Relaxed surfaces of NiFe8 (C2/m)

Miller indices refer to the conventional cell with roughly a = 12.1 Å, b = 4.0 Å, c = 4.7 Å, beta = 115.2°. A slab's termination, or an adsorbate's site, needn't be the most stable one. Unless it was free, the lattice is the bulk crystal's, which may come from another functional.

A (010) slab (48 Fe and 6 Ni atoms, net moment 137.6 μB), relaxed in r2SCAN:
54
Lattice="4.7441 0 0 0.4238 10.9411 0 0 0 24.2036" pbc="T T F"
Fe 2.098 1.218 7.069
Fe 4.318 2.397 7.077
Fe 1.724 3.66 7.075
Fe 3.894 4.847 7.072
Fe 1.274 6.094 7.072
Fe 3.444 7.281 7.075
Fe 0.85 8.544 7.077
Fe 3.069 9.723 7.069
Ni 0 0 7.191
Fe 3.431 0.61 9.085
Fe 0.869 1.828 9.078
Fe 3.013 3.033 9.075
Fe 0.435 4.249 9.071
Ni 2.584 5.471 9.069
Fe 4.733 6.692 9.071
Fe 2.155 7.908 9.075
Fe 4.299 9.113 9.078
Fe 1.737 10.331 9.085
Ni 0 0 11.095
Fe 2.145 1.226 11.106
Fe 4.319 2.439 11.099
Fe 1.719 3.653 11.092
Fe 3.884 4.866 11.095
Fe 1.284 6.076 11.095
Fe 3.449 7.288 11.092
Fe 0.849 8.502 11.099
Fe 3.023 9.715 11.106
Fe 3.444 0.605 13.109
Fe 0.865 1.818 13.112
Fe 3.009 3.031 13.104
Fe 0.439 4.245 13.098
Ni 2.584 5.471 13.109
Fe 4.729 6.697 13.098
Fe 2.159 7.91 13.104
Fe 4.303 9.124 13.112
Fe 1.724 10.336 13.109
Ni 0 0 15.135
Fe 2.149 1.221 15.132
Fe 4.315 2.438 15.129
Fe 1.715 3.642 15.126
Fe 3.897 4.86 15.119
Fe 1.271 6.081 15.119
Fe 3.453 7.299 15.126
Fe 0.853 8.503 15.129
Fe 3.019 9.72 15.132
Ni 2.584 5.471 17.013
Fe 3.434 0.624 17.132
Fe 0.86 1.811 17.129
Fe 3.01 3.073 17.127
Fe 0.485 4.252 17.135
Fe 4.682 6.689 17.135
Fe 2.158 7.868 17.127
Fe 4.308 9.13 17.129
Fe 1.734 10.317 17.132

A (31-2) slab (48 Fe and 6 Ni atoms, net moment 137.2 μB), relaxed in r2SCAN:
54
Lattice="6.2165 0 0 -1.9613 8.3197 0 0 0 24.2556" pbc="T T F"
Fe 1.944 0.42 7.081
Fe -0.326 1.414 7.072
Fe 3.566 2.312 7.095
Fe -0.959 4.141 7.091
Fe 2.937 5.039 7.055
Fe 0.654 6.019 7.059
Fe 4.578 6.904 7.068
Fe 2.286 7.851 7.087
Ni 1.302 3.231 7.206
Fe 3.917 0.909 9.084
Fe 1.64 1.823 9.097
Fe 5.533 2.757 9.103
Fe 3.259 3.692 9.093
Fe 0.968 4.624 9.104
Fe 4.898 5.534 9.087
Ni 2.608 6.457 9.082
Fe 0.315 7.385 9.088
Fe 4.242 8.313 9.073
Fe 1.948 0.434 11.129
Ni 5.87 1.365 11.115
Fe 3.58 2.296 11.112
Fe 1.29 3.221 11.113
Fe 5.221 4.144 11.118
Fe 2.942 5.068 11.113
Fe 0.626 5.992 11.129
Fe 4.556 6.915 11.112
Fe 2.275 7.836 11.122
Fe 3.887 0.894 13.143
Fe 1.608 1.818 13.137
Fe 5.539 2.741 13.142
Fe 3.25 3.667 13.143
Ni 0.959 4.597 13.141
Fe 4.882 5.528 13.126
Fe 2.593 6.446 13.134
Fe 0.312 7.367 13.143
Fe 4.242 8.29 13.127
Fe 1.931 0.428 15.169
Fe 5.861 1.338 15.152
Fe 3.57 2.27 15.163
Fe 1.297 3.205 15.153
Fe 5.189 4.139 15.159
Fe 2.913 5.054 15.172
Fe 0.627 5.969 15.182
Fe 4.553 6.897 15.168
Ni 2.261 7.825 15.173
Ni 5.527 2.731 17.05
Fe 3.893 0.924 17.2
Fe 1.572 1.821 17.164
Fe 3.264 3.65 17.161
Fe 0.939 4.548 17.184
Fe 4.885 5.542 17.174
Fe 2.583 6.431 17.169
Fe 0.29 7.378 17.187
Fe 4.214 8.263 17.197

A (60-1) slab (48 Fe and 6 Ni atoms, net moment 137.1 μB), relaxed in r2SCAN:
54
Lattice="4.0255 0 0 2.0127 12.869 0 0 0 24.2391" pbc="T T F"
Fe 4.025 0.045 7.066
Fe 2.013 1.451 7.097
Fe 4.025 2.937 7.066
Fe 4.025 5.69 7.072
Fe 2.013 7.148 7.099
Fe 4.025 8.538 7.064
Fe 2.013 9.998 7.102
Fe 4.025 11.448 7.097
Ni 2.013 4.312 7.218
Fe 2.013 0.025 9.075
Fe 4.025 1.468 9.071
Fe 2.013 2.879 9.115
Fe 4.025 4.32 9.11
Fe 2.013 5.742 9.118
Fe 4.025 7.155 9.075
Ni 2.013 8.59 9.086
Fe 4.025 10.026 9.073
Fe 2.013 11.475 9.075
Ni 4.025 0.029 11.093
Fe 2.013 1.461 11.114
Fe 4.025 2.902 11.121
Fe 2.013 4.315 11.129
Fe 4.025 5.746 11.127
Fe 2.013 7.18 11.138
Fe 4.025 8.608 11.1
Fe 2.013 10.02 11.109
Fe 4.025 11.462 11.09
Fe 2.013 0.033 13.11
Fe 4.025 1.445 13.118
Fe 2.013 2.886 13.125
Ni 4.025 4.319 13.146
Fe 2.013 5.754 13.149
Fe 4.025 7.197 13.13
Fe 2.013 8.608 13.139
Fe 4.025 10.037 13.101
Fe 2.013 11.471 13.112
Fe 4.025 0.027 15.129
Fe 2.013 1.468 15.124
Fe 4.025 11.475 15.121
Fe 4.025 2.879 15.168
Fe 2.013 4.323 15.164
Fe 4.025 5.742 15.164
Fe 2.013 7.19 15.166
Ni 4.025 8.627 15.153
Fe 2.013 10.061 15.164
Ni 2.013 0.036 17.021
Fe 2.013 2.896 17.142
Fe 2.013 5.769 17.142
Fe 4.025 7.218 17.137
Fe 4.025 10.069 17.14
Fe 4.025 1.411 17.173
Fe 4.025 4.303 17.173
Fe 2.013 8.679 17.175
Fe 2.013 11.526 17.168

A (311) slab (48 Fe and 6 Ni atoms, net moment 137.3 μB), relaxed in r2SCAN:
54
Lattice="6.2218 0 0 -1.9364 8.3255 0 0 0 24.2477" pbc="T T F"
Fe 1.971 0.472 7.08
Fe 5.894 1.365 7.091
Fe 3.607 2.304 7.097
Fe 1.315 3.2 7.07
Fe -0.968 4.192 7.086
Fe 2.926 5.113 7.086
Fe -1.59 6.916 7.08
Fe 2.304 7.817 7.059
Ni 0.668 6.01 7.212
Fe 3.933 0.917 9.077
Fe 1.64 1.851 9.084
Fe -0.64 2.77 9.086
Fe 3.294 3.707 9.085
Fe 0.993 4.602 9.106
Fe 4.923 5.553 9.092
Fe 2.656 6.476 9.105
Fe 0.356 7.422 9.1
Ni -1.932 8.322 9.092
Fe 1.981 0.465 11.128
Fe -0.312 1.397 11.114
Ni 3.62 2.314 11.107
Fe 1.324 3.235 11.121
Fe 5.252 4.164 11.106
Fe 2.978 5.087 11.122
Fe 0.691 6.023 11.116
Fe -1.611 6.929 11.125
Fe 2.326 7.867 11.111
Fe 0.019 0.013 13.123
Fe 3.94 0.919 13.131
Fe 1.653 1.854 13.125
Fe -0.622 2.778 13.141
Fe 3.306 3.707 13.127
Ni 1.011 4.628 13.141
Fe -1.279 5.545 13.133
Fe 2.649 6.476 13.12
Fe 0.368 7.4 13.137
Fe 1.974 0.466 15.143
Fe 3.637 2.339 15.142
Fe 2.338 7.845 15.148
Fe -0.292 1.389 15.156
Fe 1.336 3.234 15.162
Fe -0.952 4.171 15.162
Fe 2.99 5.09 15.163
Fe 0.697 6.024 15.171
Ni -1.596 6.945 15.156
Ni 3.962 0.931 17.035
Fe -0.001 0.025 17.168
Fe 1.705 1.828 17.162
Fe -0.623 2.749 17.161
Fe 3.315 3.741 17.178
Fe 1.024 4.637 17.151
Fe -1.264 5.576 17.157
Fe 2.659 6.47 17.168
Fe 0.39 7.45 17.189

A (100) slab (16 Fe and 2 Ni atoms, net moment 46.3 μB), relaxed in r2SCAN with the first 8 atoms held:
18
Lattice="4.0255 0 0 0 4.7441 0 0 0 24.4606" pbc="T T F"
Fe 2.013 2.158 10.111
Fe 0 0.85 10.708
Fe 2.013 4.301 11.327
Fe 0 3.023 11.92
Fe 2.013 1.724 12.541
Ni 0 0.424 13.145
Fe 2.013 3.868 13.75
Fe 0 2.569 14.37
Fe 0 3.849 7.177
Ni 2.013 2.6 7.812
Fe 0 1.356 8.235
Fe 2.013 0.024 8.759
Fe 0 3.479 9.493
Fe 2.013 1.258 14.962
Fe 0 4.738 15.71
Fe 2.013 3.355 16.123
Fe 0 2.224 16.829
Fe 2.013 0.791 17.242

A (310) slab (32 Fe and 4 Ni atoms, net moment 93.7 μB), relaxed in r2SCAN:
36
Lattice="4.7441 0 0 -2.1601 8.1478 0 0 0 24.064" pbc="T T F"
Fe 2.078 3.852 7.136
Fe 1.274 1.099 7.177
Fe 2.885 6.58 7.151
Fe 3.467 1.949 7.9
Fe -0.457 4.658 7.885
Ni 0.356 7.343 8.001
Fe 4.69 0.03 8.885
Fe 0.848 2.748 8.862
Fe 1.7 5.448 8.869
Fe 2.158 0.84 9.772
Fe 3.028 3.547 9.759
Fe -0.882 6.252 9.761
Fe 4.294 1.658 10.678
Ni 0.419 4.366 10.69
Fe 1.279 7.075 10.696
Fe 1.723 2.467 11.575
Fe 2.57 5.18 11.58
Fe -1.311 7.892 11.563
Fe 3.021 0.563 12.484
Fe 3.869 3.275 12.489
Fe -0.002 5.998 12.501
Ni 0.428 1.377 13.374
Fe 1.298 4.084 13.386
Fe 2.153 6.816 13.368
Fe 2.564 2.195 14.305
Fe 3.433 4.903 14.292
Fe -0.431 7.638 14.303
Fe 3.891 0.295 15.195
Fe -0.001 2.995 15.202
Fe 0.901 5.712 15.179
Ni -1.668 6.548 16.063
Fe 1.304 1.084 16.179
Fe 2.125 3.794 16.164
Fe 3.514 1.891 16.928
Fe -0.426 4.643 16.887
Fe 0.546 7.31 16.913

A (31-1) slab (32 Fe and 4 Ni atoms, net moment 93 μB), relaxed in r2SCAN:
36
Lattice="6.2165 0 0 0.3452 6.2122 0 0 0 24.0723" pbc="T T F"
Fe 5.109 0.915 7.132
Fe 3.256 3.064 7.175
Fe 1.313 5.131 7.182
Fe 1.287 1.241 7.89
Fe 5.586 3.272 7.896
Ni 3.584 5.347 8.008
Fe 3.573 1.424 8.87
Fe 1.622 3.473 8.889
Fe 5.897 5.554 8.873
Fe 5.889 1.635 9.758
Fe 3.956 3.707 9.768
Fe 1.974 5.78 9.775
Ni 1.958 1.83 10.696
Fe 6.217 3.9 10.685
Fe 4.261 5.968 10.698
Fe 4.257 2.031 11.581
Fe 2.296 4.114 11.569
Fe 6.543 6.171 11.575
Fe 2.293 0.171 12.498
Fe 0.323 2.227 12.503
Fe 4.578 4.311 12.492
Fe 4.575 0.373 13.374
Fe 2.619 2.442 13.387
Ni 0.661 4.512 13.376
Fe 0.646 0.562 14.298
Fe 4.88 2.634 14.304
Fe 2.947 4.706 14.314
Fe 2.939 0.787 15.199
Fe 0.997 2.869 15.183
Fe 5.262 4.918 15.203
Ni 5.252 0.994 16.064
Fe 3.25 3.07 16.177
Fe 1.333 5.1 16.183
Fe 1.306 1.211 16.89
Fe 5.58 3.278 16.897
Fe 3.727 5.426 16.941

A (40-1) slab (32 Fe and 4 Ni atoms, net moment 91.9 μB), relaxed in r2SCAN with the first 14 atoms held:
36
Lattice="4.0255 0 0 2.0127 8.8088 0 0 0 25.6067" pbc="T T F"
Fe 4.025 4.67 10.666
Ni 2.013 6.065 10.999
Fe 4.025 7.459 11.332
Fe 4.025 0.054 11.653
Fe 2.013 1.424 11.982
Fe 4.025 2.821 12.3
Fe 2.013 4.217 12.644
Fe 4.025 5.615 12.962
Fe 2.013 6.985 13.291
Fe 4.025 8.389 13.612
Ni 4.025 0.974 13.945
Fe 2.013 2.368 14.279
Fe 4.025 3.772 14.599
Fe 2.013 5.142 14.928
Fe 2.013 7.061 7.216
Fe 4.025 8.479 7.416
Fe 4.025 1.029 7.743
Ni 2.013 2.349 8.184
Fe 4.025 3.724 8.32
Fe 2.013 5.082 8.732
Fe 4.025 6.467 8.917
Fe 2.013 7.914 9.359
Fe 2.013 0.493 9.709
Fe 4.025 1.905 10.022
Fe 2.013 3.285 10.36
Fe 4.025 6.552 15.236
Fe 2.013 7.921 15.593
Fe 2.013 0.521 15.905
Fe 4.025 1.912 16.244
Fe 2.013 3.331 16.651
Ni 4.025 4.716 16.81
Fe 2.013 6.012 17.235
Fe 4.025 7.466 17.505
Fe 4.025 0.019 17.84
Fe 2.013 1.376 18.159
Fe 4.025 2.91 18.356

A (001) slab (24 Fe and 3 Ni atoms, net moment 69.4 μB), relaxed in r2SCAN with the first 9 atoms held:
27
Lattice="4.0255 0 0 2.0127 6.0501 0 0 0 25.6" pbc="T T F"
Fe 4.025 2.01 11.374
Ni 2.013 4.024 11.367
Fe 4.025 6.038 11.36
Fe 2.013 2 12.783
Fe 4.025 4.015 12.8
Fe 2.013 6.045 12.793
Fe 4.025 2.006 14.223
Fe 2.013 4.022 14.24
Fe 4.025 6.027 14.231
Fe 2.013 1.994 7.097
Fe 4.025 4.086 7.101
Ni 4.025 0.01 7.215
Fe 2.013 0.001 8.498
Fe 4.025 2.04 8.475
Fe 2.013 4.016 8.467
Fe 2.013 2.007 9.932
Fe 4.025 4.035 9.923
Fe 4.025 0.003 9.965
Ni 2.013 1.995 15.64
Fe 4.025 4.007 15.654
Fe 2.013 6.035 15.662
Fe 4.025 1.999 17.121
Fe 2.013 4.013 17.106
Fe 4.025 6.028 17.105
Fe 2.013 1.985 18.49
Fe 4.025 4.008 18.468
Fe 2.013 6.046 18.472

A (11-1) slab (32 Fe and 4 Ni atoms, net moment 92.3 μB), relaxed in r2SCAN:
36
Lattice="6.2165 0 0 2.9519 5.477 0 0 0 26.0583" pbc="T T F"
Fe 7.184 4.289 7.24
Fe 4.836 5.133 7.485
Fe 5.845 0.685 7.773
Fe 3.543 1.397 8.077
Ni 1.303 2.248 8.506
Fe 5.261 3.089 8.742
Fe 2.958 3.962 8.955
Fe 6.878 4.838 9.452
Fe 1.622 0.2 9.783
Fe 5.543 1.074 10.14
Fe 3.257 1.941 10.448
Fe 7.193 2.795 10.832
Fe 4.897 3.645 11.158
Ni 2.608 4.514 11.481
Fe 6.528 5.381 11.836
Fe 1.291 0.758 12.18
Fe 5.222 1.617 12.519
Fe 2.941 2.475 12.839
Fe 6.84 3.329 13.219
Fe 4.56 4.187 13.54
Fe 8.49 5.045 13.878
Fe 3.253 0.423 14.222
Ni 0.957 1.29 14.578
Fe 4.885 2.159 14.901
Fe 2.588 3.009 15.226
Fe 6.524 3.863 15.611
Fe 4.238 4.73 15.918
Fe 5.208 0.127 16.275
Fe 2.903 0.966 16.606
Fe 6.824 1.842 17.103
Fe 4.52 2.715 17.316
Ni 2.262 3.556 17.552
Fe 6.238 4.407 17.981
Fe 3.936 5.119 18.286
Fe 4.945 0.671 18.573
Fe 2.598 1.515 18.819

A (201) slab (32 Fe and 4 Ni atoms, net moment 92.9 μB), relaxed in r2SCAN with the first 14 atoms held:
36
Lattice="4.0255 0 0 2.0127 9.1448 0 0 0 25.1839" pbc="T T F"
Ni 4.025 3.802 10.539
Fe 4.025 1.35 10.84
Fe 2.013 8.028 11.169
Fe 2.013 5.584 11.477
Fe 2.013 3.122 11.801
Fe 2.013 0.68 12.114
Fe 4.025 7.362 12.438
Fe 4.025 4.918 12.746
Fe 4.025 2.452 13.075
Ni 0 0 13.377
Fe 2.013 6.693 13.678
Fe 2.013 4.227 14.007
Fe 2.013 1.782 14.315
Fe 4.025 8.465 14.639
Fe 2.013 3.579 7.152
Fe 2.013 1.035 7.427
Ni 4.025 7.726 7.854
Fe 4.025 5.227 7.985
Fe 4.025 2.692 8.265
Fe 4.025 0.228 8.611
Fe 2.013 6.9 8.864
Fe 2.013 4.493 9.288
Fe 2.013 2.039 9.58
Fe 4.025 8.746 9.914
Fe 4.025 6.255 10.22
Fe 4.025 6.03 14.965
Fe 4.025 3.552 15.283
Fe 4.025 1.096 15.588
Fe 2.013 7.772 15.891
Ni 2.013 5.338 16.235
Fe 2.013 2.907 16.575
Fe 2.013 0.419 16.888
Fe 4.025 7.088 17.139
Fe 4.025 4.52 17.392
Fe 4.025 2.039 17.78
Fe 2.013 8.669 18.014

A (62-1) slab (64 Fe and 8 Ni atoms, net moment 186.9 μB), relaxed in r2SCAN:
72
Lattice="8.5477 0 0 2.8358 8.5793 0 0 0 24.1233" pbc="T T F"
Fe 2.934 0.026 7.101
Fe 8.377 0.007 7.057
Fe 5.732 2.705 7.066
Fe 2.859 2.873 7.141
Fe 8.494 2.864 7.111
Fe 5.682 5.703 7.148
Fe 8.524 5.73 7.099
Fe 2.802 5.805 7.109
Ni 5.684 0.046 7.194
Fe 9.96 4.313 8.447
Fe 4.235 7.195 8.446
Fe 1.399 1.418 8.458
Fe 7.123 1.436 8.51
Fe 4.251 1.456 8.499
Ni 4.266 4.291 8.464
Fe 7.092 4.281 8.458
Fe 7.091 7.16 8.487
Fe 9.937 7.173 8.487
Fe 2.823 0.007 9.918
Ni 8.536 0.006 9.948
Fe 2.807 2.876 9.937
Fe 5.678 2.87 9.923
Fe 8.541 2.882 9.917
Fe 2.833 5.728 9.915
Fe 5.668 5.745 9.92
Fe 8.525 5.727 9.913
Fe 5.675 0.022 9.951
Fe 4.252 4.312 11.335
Ni 7.099 4.305 11.332
Fe 9.946 4.305 11.336
Fe 1.399 1.446 11.359
Fe 4.255 1.445 11.353
Fe 7.102 1.434 11.353
Fe 4.247 7.161 11.351
Fe 7.091 7.177 11.351
Fe 9.933 7.165 11.36
Ni 2.825 0.018 12.791
Fe 5.672 0.011 12.788
Fe 8.526 0.018 12.788
Fe 2.822 2.889 12.77
Fe 5.669 2.878 12.77
Fe 8.524 2.877 12.764
Fe 2.827 5.738 12.763
Fe 5.669 5.726 12.772
Fe 8.512 5.741 12.772
Fe 1.383 1.441 14.207
Fe 7.117 1.447 14.186
Fe 4.245 1.453 14.2
Fe 4.249 4.301 14.172
Fe 7.101 4.316 14.206
Ni 9.935 4.317 14.176
Fe 4.234 7.175 14.211
Fe 7.091 7.157 14.204
Fe 9.926 7.174 14.208
Fe 2.8 2.887 15.613
Fe 5.673 2.867 15.624
Fe 2.823 5.729 15.636
Fe 5.668 5.743 15.636
Fe 2.832 0.042 15.665
Ni 5.658 0.032 15.659
Fe 8.511 0.01 15.676
Fe 8.525 2.905 15.665
Fe 8.524 5.707 15.677
Ni 4.24 4.277 16.929
Fe 1.429 1.459 17.012
Fe 7.064 1.45 16.982
Fe 6.989 4.297 17.023
Fe 9.958 7.097 17.014
Fe 4.235 7.173 17.024
Fe 7.077 7.2 16.975
Fe 4.191 1.618 17.058
Fe 1.546 4.316 17.066

A (20-1) slab (24 Fe and 3 Ni atoms, net moment 69.2 μB), relaxed in r2SCAN with the first 9 atoms held:
27
Lattice="4.0255 0 0 2.0127 5.8816 0 0 0 26.8906" pbc="T T F"
Fe 2.013 2.445 11.483
Fe 2.013 0.026 11.971
Ni 4.025 3.485 12.469
Fe 4.025 1.062 12.968
Fe 2.013 4.524 13.456
Fe 2.013 2.112 13.943
Fe 4.025 5.579 14.437
Fe 4.025 3.133 14.914
Fe 4.025 0.719 15.408
Fe 2.013 0.728 7.25
Fe 4.025 4.052 7.599
Ni 4.025 1.717 8.196
Fe 2.013 5.234 8.467
Fe 2.013 2.821 8.929
Fe 2.013 0.368 9.53
Fe 4.025 3.831 10.011
Fe 4.025 1.389 10.535
Fe 2.013 4.855 10.984
Fe 2.013 4.193 15.906
Fe 2.013 1.77 16.372
Ni 4.025 5.228 16.892
Fe 4.025 2.817 17.369
Fe 4.025 0.371 17.974
Fe 2.013 3.824 18.434
Fe 2.013 1.441 18.768
Fe 4.025 4.961 19.311
Fe 4.025 2.455 19.694

A (10-1) slab (40 Fe and 5 Ni atoms, net moment 115.5 μB), relaxed in r2SCAN:
45
Lattice="4.0255 0 0 0 10.9493 0 0 0 25.7172" pbc="T T F"
Fe 0 5.871 7.135
Fe 2.013 1.506 7.392
Fe 0 8.466 7.637
Fe 2.013 4.164 7.828
Ni 0 10.943 8.195
Fe 2.013 6.68 8.308
Fe 0 2.425 8.557
Fe 2.013 9.127 8.855
Fe 0 4.807 9.193
Fe 2.013 0.544 9.472
Fe 0 7.228 9.66
Fe 2.013 2.955 9.948
Fe 0 9.629 10.196
Ni 2.013 5.385 10.488
Fe 0 1.13 10.776
Fe 2.013 7.797 10.992
Fe 0 3.528 11.291
Fe 2.013 10.2 11.54
Fe 0 5.937 11.807
Fe 2.013 1.67 12.07
Fe 0 8.344 12.328
Fe 2.013 4.073 12.592
Ni 0 10.766 12.859
Fe 2.013 6.509 13.125
Fe 0 2.238 13.389
Fe 2.013 8.912 13.648
Fe 0 4.645 13.91
Fe 2.013 0.382 14.177
Fe 0 7.054 14.426
Fe 2.013 2.785 14.725
Fe 0 9.452 14.941
Ni 2.013 5.197 15.23
Fe 0 0.954 15.521
Fe 2.013 7.627 15.769
Fe 0 3.354 16.057
Fe 2.013 10.038 16.245
Fe 0 5.776 16.524
Fe 2.013 1.455 16.862
Fe 0 8.157 17.16
Fe 2.013 3.903 17.409
Ni 0 10.589 17.523
Fe 2.013 6.418 17.889
Fe 0 2.116 18.08
Fe 2.013 9.076 18.326
Fe 0 4.711 18.582

A (110) slab (24 Fe and 3 Ni atoms, net moment 69.4 μB), relaxed in r2SCAN:
27
Lattice="4.7441 0 0 -2.1601 5.8291 0 0 0 25.0561" pbc="T T F"
Fe 1.227 5.654 7.207
Fe 0.834 0.963 7.536
Fe 2.997 2.142 7.924
Fe 0.451 3.311 8.29
Ni 2.591 4.423 8.744
Fe -0.022 5.568 9.186
Fe 4.317 0.9 9.594
Fe 1.717 2.042 9.999
Fe -0.854 3.18 10.427
Fe 1.295 4.313 10.845
Fe -1.299 5.45 11.282
Fe 3.009 0.76 11.682
Fe 0.436 1.901 12.105
Ni 2.584 3.049 12.528
Fe -0.012 4.198 12.951
Fe 2.159 5.338 13.374
Fe 1.723 0.649 13.774
Fe 3.873 1.785 14.211
Fe 1.278 2.918 14.629
Fe -1.293 4.056 15.057
Fe 0.851 5.199 15.463
Fe 0.446 0.53 15.87
Ni 2.577 1.676 16.312
Fe -0.028 2.787 16.767
Fe 2.171 3.957 17.132
Fe -0.41 5.136 17.52
Fe 3.941 0.445 17.849

A (111) slab (32 Fe and 4 Ni atoms, net moment 92.3 μB), relaxed in r2SCAN with the first 14 atoms held:
36
Lattice="6.2218 0 0 0.668 6.341 0 0 0 24.4215" pbc="T T F"
Ni 0 0 10.296
Fe 3.928 0.872 10.588
Fe 1.635 1.759 10.873
Fe 5.58 2.628 11.184
Fe 3.293 3.515 11.474
Fe 0.993 4.378 11.766
Fe 4.927 5.265 12.055
Fe 2.65 6.135 12.366
Fe 5.911 0.68 12.651
Ni 3.617 1.552 12.944
Fe 1.324 2.425 13.237
Fe 5.253 3.311 13.521
Fe 2.976 4.181 13.832
Fe 0.688 5.067 14.122
Fe 1.642 3.092 7.211
Fe 5.425 3.942 7.419
Ni 3.216 4.829 7.837
Fe 0.953 5.646 7.911
Fe 4.228 0.205 8.185
Fe 1.96 1.02 8.547
Fe 5.941 1.919 8.772
Fe 3.61 2.762 9.017
Fe 1.298 3.71 9.409
Fe 5.238 4.577 9.711
Fe 2.953 5.481 10.043
Fe 4.609 5.935 14.396
Fe 1.666 0.474 14.725
Fe 5.588 1.347 14.997
Fe 3.3 2.256 15.433
Ni 1.002 3.108 15.573
Fe 4.979 4.027 15.834
Fe 2.654 4.8 16.172
Fe 6.637 5.76 16.481
Fe 3.654 0.137 16.74
Fe 1.393 1.183 16.982
Fe 5.24 1.994 17.19

A (51-1) slab (40 Fe and 5 Ni atoms, net moment 117.3 μB), relaxed in r2SCAN with the first 17 atoms held:
45
Lattice="6.2218 0 0 2.2596 8.1208 0 0 0 24.2432" pbc="T T F"
Fe 1.959 6.968 10.29
Ni 3.941 4.899 10.518
Fe 5.923 2.831 10.745
Fe 1.661 0.786 10.97
Fe 5.904 6.844 11.205
Fe 1.647 4.794 11.432
Fe 3.629 2.736 11.671
Fe 5.595 0.686 11.897
Fe 3.616 6.745 12.133
Fe 5.576 4.699 12.358
Ni 1.336 2.631 12.585
Fe 3.318 0.563 12.813
Fe 7.538 6.638 13.038
Fe 3.299 4.576 13.273
Fe 5.265 2.526 13.499
Fe 1.025 0.468 13.739
Fe 5.25 6.539 13.965
Fe 2.796 3.28 7.137
Fe 4.644 1.23 7.394
Fe 2.631 7.283 7.609
Fe 4.699 5.325 7.766
Fe 6.628 3.199 7.978
Fe 2.298 1.1 8.157
Ni 6.555 7.196 8.472
Fe 2.284 5.111 8.631
Fe 4.316 3.081 8.889
Fe 6.264 1.005 9.124
Fe 4.26 7.063 9.351
Fe 6.235 5.013 9.596
Fe 1.989 2.962 9.808
Fe 3.949 0.896 10.057
Fe 7.225 4.476 14.216
Fe 2.972 2.433 14.446
Ni 4.961 0.354 14.656
Fe 2.946 6.431 14.877
Fe 4.901 4.349 15.112
Fe 0.647 2.289 15.355
Fe 2.712 0.248 15.642
Fe 6.897 6.327 15.866
Fe 2.601 4.322 16.125
Fe 4.56 2.179 16.284
Fe 0.385 0.108 16.468
Ni 4.626 6.206 16.579
Fe 6.424 4.082 16.899
Fe 2.17 2.127 17.105
